Relaxed surfaces of ScLu3S6 (R3)

Miller indices refer to the conventional cell with roughly a = 6.7 Å, c = 18.0 Å. A slab's termination, or an adsorbate's site, needn't be the most stable one. Unless it was free, the lattice is the bulk crystal's, which may come from another functional.

A (0001) slab (9 Lu, 18 S and 3 Sc atoms), relaxed in r2SCAN with the first 18 atoms held:
30
Lattice="6.6514 0 0 -3.3257 5.7603 0 0 0 32.7664" pbc="T T F"
S 0.966 2.022 11.858
S -2.058 3.913 11.858
S 1.092 5.586 11.858
Sc 0 0 13.122
Lu 0 3.84 13.632
S 2.002 0.021 14.834
S 5.632 1.723 14.834
S 2.343 4.016 14.834
Lu 3.326 1.92 16.09
Lu 0 0 16.666
S 4.291 0.102 17.871
S 1.268 1.993 17.871
S 4.418 3.666 17.871
Sc 0 3.84 19.134
Lu 3.326 1.92 19.645
S -0.983 2.096 20.846
S 2.002 3.861 20.846
S -1.019 5.564 20.846
S 2.278 0.095 8.802
S 5.43 1.926 8.802
S 2.269 3.74 8.802
Lu 0 0 9.871
Lu 0 3.84 9.964
Lu 3.326 1.92 10.292
Lu 0 0 22.393
Lu 0 3.84 22.743
Sc 3.326 1.92 22.927
S 4.519 0.058 23.887
S 1.116 1.818 23.887
S 4.342 3.885 23.887

A (0001) slab (9 Lu, 18 S and 3 Sc atoms), relaxed in r2SCAN with the first 15 atoms held:
30
Lattice="6.6514 0 0 -3.3257 5.7603 0 0 0 32.7006" pbc="T T F"
Lu 0 0 13.056
Lu 0 3.84 13.632
S 4.594 0.073 14.837
S 1.092 1.745 14.837
S 4.291 3.942 14.837
Sc 3.326 1.92 16.1
Lu 0 0 16.611
S 2.343 0.176 17.812
S 5.328 1.941 17.812
S 2.307 3.644 17.812
Lu 0 3.84 19.068
Lu 3.326 1.92 19.645
S 0.966 2.022 20.85
S -2.058 3.913 20.85
S 1.092 5.586 20.85
S 4.321 0.018 8.724
S 1.181 2.01 8.724
S 4.476 3.733 8.724
Lu 0 0 9.721
Sc 0 3.84 9.896
Lu 3.326 1.92 10.167
S -0.951 1.991 11.693
S 2.077 3.941 11.693
S -1.126 5.588 11.693
Sc 0 0 22.465
Lu 0 3.84 22.705
Lu 3.326 1.92 22.904
S -1.016 1.79 23.885
S 2.284 3.985 23.885
S -1.268 5.745 23.885

A (01-12) slab (9 Lu, 18 S and 3 Sc atoms), relaxed in r2SCAN with the first 10 atoms held:
30
Lattice="6.6514 0 0 0 7.1342 0 0 0 27.9527" pbc="T T F"
S 5.632 3.322 12.476
S 4.418 6.927 12.475
Sc 0 0.951 13.007
Lu 3.326 4.486 12.987
S 2.002 2.405 13.911
S 1.268 6.026 13.884
Lu 3.326 0.348 14.9
Lu 0 3.938 14.915
S 5.669 1.455 15.399
S 4.291 5.008 15.478
S 2.296 6.356 7.626
S 1.116 2.839 7.655
Lu 0.174 0.469 8.28
Sc 3.106 4.079 8.34
S 4.614 1.987 8.884
S 5.303 5.502 8.916
Lu 6.588 3.464 9.977
Lu 3.378 7.061 9.982
S 2.275 4.575 10.611
S 0.999 0.97 10.663
S 2.254 0.206 17.283
S 1.142 3.811 17.277
Lu 6.589 1.361 17.897
Sc 3.375 4.962 17.941
S 4.61 2.92 18.875
S 5.316 6.434 18.914
Lu 3.127 0.798 19.608
Lu 0.2 4.349 19.59
S 0.967 1.957 20.309
S 2.361 5.518 20.262
